Relaxed structures: I-42d CdSiAs2(110) on Pnma Nd2S3(100)

3 cells of CdSiAs2(110) on 2 of Nd2S3(100), with [1-10] along [010]; the film is strained by −3.1% and −4.6% in the plane and +3.5% along its normal. The learned potential PET-MAD placed the film on the substrate, for up to three pairs of terminations. DFT then relaxed up to 6 Å on each side of the interface, with the rest of the substrate held and the rest of the film rigid, and the same atoms of each slab alone.

The interface (66 As, 33 Cd, 48 Nd, 72 S and 33 Si atoms), relaxed in r2SCAN+rVV10:
252
Lattice="-8.0874 0 0 -4.0437 -15.6202 0 0 0 60.48" pbc="T T F"
S -7.077 -5.689 7.227
S -3.033 -5.689 7.227
S -5.058 -1.078 7.738
S -1.014 -1.078 7.738
S -11.116 -12.393 8.088
S -7.073 -12.393 8.088
Nd -7.08 -3.097 8.24
Nd -3.037 -3.097 8.24
Nd -9.098 -6.944 8.742
Nd -5.054 -6.944 8.742
Nd -11.121 -14.949 9.049
Nd -7.078 -14.949 9.049
S -7.078 -8.94 9.374
S -3.034 -8.94 9.374
Nd -9.097 -11.215 9.615
Nd -5.053 -11.215 9.615
S -9.097 -4.311 9.862
S -5.054 -4.311 9.862
S -9.1 -13.989 10.807
S -5.056 -13.989 10.807
S -7.075 -1.69 10.943
S -3.031 -1.69 10.943
S -9.099 -6.843 11.754
S -5.055 -6.843 11.754
S -7.076 -11.198 11.949
S -3.032 -11.198 11.949
Nd -7.077 -4.635 11.996
Nd -3.033 -4.635 11.996
Nd -5.054 -0.689 12.662
Nd -1.01 -0.689 12.662
Nd -7.076 -8.499 12.936
Nd -3.033 -8.499 12.936
Nd -9.098 -12.431 13.617
Nd -5.055 -12.431 13.617
S -5.055 -3.422 13.606
S -1.011 -3.422 13.606
S -11.12 -14.57 13.75
S -7.077 -14.57 13.75
S -9.098 -9.517 14.628
S -5.055 -9.517 14.628
S -7.077 -6.103 14.765
S -3.033 -6.103 14.765
S -5.055 -1.05 15.643
S -1.011 -1.05 15.643
S -11.12 -12.198 15.787
S -7.077 -12.198 15.787
Nd -7.076 -3.189 15.776
Nd -3.033 -3.189 15.776
Nd -9.098 -7.121 16.456
Nd -5.055 -7.121 16.456
Nd -11.12 -14.931 16.675
Nd -7.077 -14.931 16.675
S -9.098 -4.388 17.345
S -5.055 -4.388 17.345
Nd -9.098 -10.999 17.355
Nd -5.055 -10.999 17.355
S -7.077 -8.86 17.489
S -3.033 -8.86 17.489
S -9.098 -13.913 18.367
S -5.055 -13.913 18.367
S -7.077 -1.707 18.504
S -3.033 -1.707 18.504
S -9.098 -6.76 19.382
S -5.055 -6.76 19.382
S -7.076 -11.232 19.526
S -3.033 -11.232 19.526
Nd -7.077 -4.621 19.515
Nd -3.033 -4.621 19.515
Nd -5.055 -0.689 20.195
Nd -1.011 -0.689 20.195
Nd -7.076 -8.499 20.414
Nd -3.033 -8.499 20.414
Nd -9.098 -12.431 21.095
Nd -5.055 -12.431 21.095
S -5.055 -3.422 21.084
S -1.011 -3.422 21.084
S -11.12 -14.57 21.228
S -7.077 -14.57 21.228
S -9.098 -9.517 22.106
S -5.055 -9.517 22.106
S -7.077 -6.103 22.243
S -3.033 -6.103 22.243
S -5.055 -1.05 23.12
S -1.011 -1.05 23.12
S -11.12 -12.198 23.265
S -7.077 -12.198 23.265
Nd -7.076 -3.189 23.254
Nd -3.033 -3.189 23.254
Nd -9.098 -7.121 23.934
Nd -5.055 -7.121 23.934
Nd -11.098 -14.939 24.191
Nd -7.049 -14.936 24.221
Nd -9.104 -11.021 24.831
Nd -5.035 -11.01 24.829
S -9.117 -4.366 24.814
S -5.067 -4.368 24.812
S -7.102 -8.861 24.904
S -3.044 -8.847 24.938
S -9.075 -13.964 25.903
S -4.977 -14.02 25.938
S -7.058 -1.671 26.096
S -2.953 -1.735 26.147
S -6.98 -11.248 26.909
S -9.174 -6.67 26.937
S -5.201 -6.68 26.927
S -3.066 -11.286 26.97
Nd -7.164 -4.496 26.979
Nd -3.182 -4.553 27.103
Nd -7.203 -8.499 27.736
Nd -3.097 -8.482 27.792
Nd -4.953 -0.821 27.862
Nd -0.903 -0.771 27.896
Nd -8.94 -12.345 28.506
Nd -5.039 -12.47 28.619
S -5.241 -3.486 28.613
S -6.898 -14.565 28.76
S -1.164 -3.639 28.857
S -10.729 -14.424 29.112
S -9.169 -9.59 29.182
S -5.176 -9.481 29.356
As -3.317 -6.375 30.112
Si -1.545 -5.002 30.642
As -7.729 -6.422 30.743
As -7.789 -1.434 30.662
Cd -5.472 -5.037 30.818
As -7.184 -11.934 30.924
As -4.114 -1.147 30.939
Si -10.213 -15.512 31.084
Cd -5.862 -15.551 31.201
As -3.71 -11.697 31.259
Si -5.603 -10.306 31.305
Cd -9.405 -10.587 31.525
Cd -3.501 -7.217 32.639
As -1.955 -3.884 32.703
Si -7.625 -7.42 32.926
Si -3.798 -2.426 32.906
As -9.926 -14.242 33.009
As -5.665 -8.691 32.974
Cd -7.879 -2.497 33.076
As -5.629 -3.806 33.209
Cd -7.751 -12.877 33.303
Si -3.666 -12.868 33.253
As -9.538 -8.754 33.289
As -5.552 -14.201 33.406
As -7.577 -6.283 35.005
As -3.478 -1.277 34.974
As -3.512 -11.467 35.113
Si -9.723 -10.094 35.234
Cd -5.672 -10.031 35.218
Si -5.674 -4.979 35.242
Cd -1.694 -4.932 35.235
Cd -9.675 -15.509 35.344
Si -5.698 -15.488 35.307
As -3.837 -6.401 35.348
As -7.86 -1.205 35.404
As -7.841 -11.449 35.456
As -5.837 -14.143 37.228
As -9.881 -8.936 37.228
As -5.837 -3.73 37.228
Si -7.702 -12.78 37.404
Cd -3.672 -12.748 37.396
Si -3.659 -7.573 37.404
Cd -7.715 -7.541 37.396
Si -7.702 -2.366 37.404
Cd -3.672 -2.335 37.396
As -9.58 -14.123 37.592
As -5.536 -8.916 37.592
As -1.492 -3.71 37.592
As -7.559 -11.52 39.377
As -3.516 -6.314 39.377
As -7.56 -1.107 39.377
Si -9.73 -15.381 39.564
Cd -5.694 -15.356 39.576
Si -5.686 -10.174 39.564
Cd -9.738 -10.149 39.576
Si -1.642 -4.967 39.564
Cd -5.694 -4.943 39.576
As -3.821 -11.539 39.742
As -7.864 -6.332 39.742
As -3.821 -1.125 39.742
As -9.881 -14.143 41.547
As -5.837 -8.936 41.547
As -1.794 -3.73 41.547
Si -3.659 -12.78 41.723
Cd -7.715 -12.748 41.714
Si -7.703 -7.573 41.723
Cd -3.672 -7.541 41.714
Si -3.659 -2.366 41.723
Cd -7.715 -2.335 41.714
As -5.536 -14.123 41.911
As -9.58 -8.916 41.911
As -5.536 -3.71 41.911
As -3.516 -11.52 43.695
As -7.56 -6.314 43.695
As -3.516 -1.107 43.695
Cd -9.738 -15.356 43.894
Si -5.686 -15.381 43.883
Si -9.73 -10.174 43.883
Cd -5.694 -10.149 43.894
Si -5.686 -4.967 43.883
Cd -1.651 -4.943 43.894
As -7.864 -11.539 44.061
As -3.821 -6.332 44.061
As -7.864 -1.125 44.061
As -5.837 -14.143 45.866
As -9.881 -8.936 45.866
As -5.837 -3.73 45.866
Si -7.702 -12.78 46.042
Cd -3.672 -12.748 46.033
Si -3.659 -7.573 46.042
Cd -7.715 -7.541 46.033
Si -7.702 -2.366 46.042
Cd -3.672 -2.335 46.033
As -9.58 -14.123 46.23
As -5.536 -8.916 46.23
As -1.492 -3.71 46.23
As -7.554 -11.554 48.054
As -3.511 -6.347 48.054
As -7.554 -1.141 48.054
Si -9.72 -15.404 48.17
Cd -5.701 -15.371 48.172
Cd -9.745 -10.165 48.172
Si -5.676 -10.197 48.17
Cd -5.701 -4.958 48.172
Si -1.633 -4.991 48.17
As -3.823 -11.569 48.383
As -7.867 -6.362 48.383
As -3.823 -1.155 48.383
As -9.862 -14.109 50.093
As -5.819 -8.902 50.093
As -1.775 -3.695 50.093
Si -3.691 -12.821 50.39
Si -7.734 -7.614 50.39
Si -3.691 -2.408 50.39
As -5.61 -14.153 50.511
Cd -7.758 -12.642 50.534
As -9.654 -8.946 50.511
Cd -3.714 -7.435 50.534
As -5.61 -3.739 50.511
Cd -7.758 -2.229 50.534
Si -9.536 -10.668 52.064
Cd -5.702 -10.523 52.108
Si -5.492 -5.462 52.064
Cd -1.659 -5.316 52.108
Si -1.448 -0.255 52.064
Cd -5.702 -0.109 52.108
As -3.426 -11.82 52.502
As -7.47 -6.614 52.502
As -3.426 -1.407 52.502
As -7.817 -11.658 53.082
As -3.773 -6.451 53.082
As -7.817 -1.244 53.082

The strained slab of I-42d CdSiAs2(110) alone (66 As, 33 Cd and 33 Si atoms), relaxed in r2SCAN+rVV10:
132
Lattice="-8.0874 0 0 -4.0437 -15.6202 0 0 0 35.84" pbc="T T F"
As -7.586 -11.671 6.551
As -3.542 -6.465 6.552
As -7.586 -1.258 6.552
As -3.918 -11.825 7.135
As -7.962 -6.618 7.136
As -3.918 -1.411 7.136
Cd -9.72 -10.539 7.51
Cd -5.676 -5.332 7.511
Cd -1.632 -0.125 7.511
Si -5.886 -10.66 7.593
Si -1.843 -5.453 7.593
Si -5.886 -0.246 7.593
As -9.809 -14.146 9.142
Cd -7.655 -12.639 9.092
As -5.766 -8.94 9.142
Cd -3.612 -7.433 9.092
As -1.722 -3.733 9.142
Cd -7.655 -2.226 9.092
Si -3.65 -12.816 9.252
Si -7.694 -7.61 9.252
Si -3.65 -2.403 9.252
As -5.557 -14.119 9.539
As -9.601 -8.913 9.539
As -5.557 -3.706 9.539
As -3.514 -11.568 11.248
As -7.557 -6.361 11.249
As -3.513 -1.154 11.249
Cd -9.728 -15.377 11.496
Si -5.702 -15.405 11.477
Si -9.746 -10.198 11.477
Cd -5.684 -10.171 11.496
Si -5.702 -4.991 11.477
Cd -1.641 -4.964 11.496
As -7.874 -11.572 11.58
As -3.83 -6.366 11.58
As -7.874 -1.159 11.58
As -5.84 -14.146 13.431
As -9.884 -8.939 13.431
As -5.84 -3.732 13.431
Si -7.706 -12.782 13.607
Cd -3.675 -12.751 13.599
Si -3.662 -7.576 13.607
Cd -7.718 -7.544 13.599
Si -7.706 -2.369 13.607
Cd -3.675 -2.337 13.599
As -9.583 -14.126 13.795
As -5.539 -8.919 13.795
As -1.495 -3.713 13.795
As -7.563 -11.523 15.58
As -3.519 -6.317 15.58
As -7.563 -1.11 15.58
Si -9.733 -15.383 15.767
Cd -5.697 -15.359 15.779
Cd -9.741 -10.152 15.779
Si -5.689 -10.177 15.767
Si -1.645 -4.97 15.767
Cd -5.697 -4.945 15.779
As -3.824 -11.542 15.945
As -7.867 -6.335 15.945
As -3.824 -1.128 15.945
As -9.884 -14.146 17.75
As -5.84 -8.939 17.75
As -1.797 -3.732 17.75
Cd -7.718 -12.751 17.917
Si -3.662 -12.782 17.926
Si -7.706 -7.576 17.926
Cd -3.675 -7.544 17.917
Si -3.662 -2.369 17.926
Cd -7.718 -2.337 17.917
As -5.539 -14.126 18.114
As -9.583 -8.919 18.114
As -5.539 -3.713 18.114
As -3.519 -11.523 19.898
As -7.563 -6.317 19.898
As -3.519 -1.11 19.898
Cd -9.741 -15.359 20.097
Si -5.689 -15.383 20.086
Si -9.733 -10.177 20.086
Cd -5.697 -10.152 20.097
Si -5.689 -4.97 20.086
Cd -1.654 -4.945 20.097
As -7.867 -11.542 20.264
As -3.824 -6.335 20.264
As -7.867 -1.128 20.264
As -5.84 -14.146 22.069
As -9.884 -8.939 22.069
As -5.84 -3.732 22.069
Si -7.706 -12.782 22.245
Cd -3.675 -12.751 22.236
Si -3.662 -7.576 22.245
Cd -7.718 -7.544 22.236
Si -7.706 -2.369 22.245
Cd -3.675 -2.337 22.236
As -9.583 -14.126 22.433
As -5.539 -8.919 22.433
As -1.495 -3.713 22.433
As -7.557 -11.557 24.257
As -3.514 -6.35 24.257
As -7.557 -1.143 24.257
Si -9.723 -15.407 24.373
Cd -5.704 -15.374 24.375
Cd -9.748 -10.167 24.375
Si -5.679 -10.2 24.373
Cd -5.704 -4.961 24.375
Si -1.636 -4.994 24.373
As -3.826 -11.572 24.586
As -7.87 -6.365 24.586
As -3.826 -1.158 24.586
As -9.865 -14.111 26.296
As -5.822 -8.905 26.296
As -1.778 -3.698 26.296
Si -3.694 -12.824 26.593
Si -7.738 -7.617 26.593
Si -3.694 -2.41 26.593
As -5.613 -14.155 26.714
Cd -7.761 -12.645 26.737
As -9.657 -8.949 26.714
Cd -3.717 -7.438 26.737
As -5.613 -3.742 26.714
Cd -7.761 -2.231 26.737
Si -9.539 -10.671 28.267
Cd -5.705 -10.526 28.311
Si -5.495 -5.464 28.267
Cd -1.662 -5.319 28.311
Si -1.452 -0.258 28.267
Cd -5.705 -0.112 28.311
As -3.429 -11.823 28.705
As -7.473 -6.616 28.705
As -3.429 -1.409 28.705
As -7.82 -11.661 29.285
As -3.776 -6.454 29.285
As -7.82 -1.247 29.285
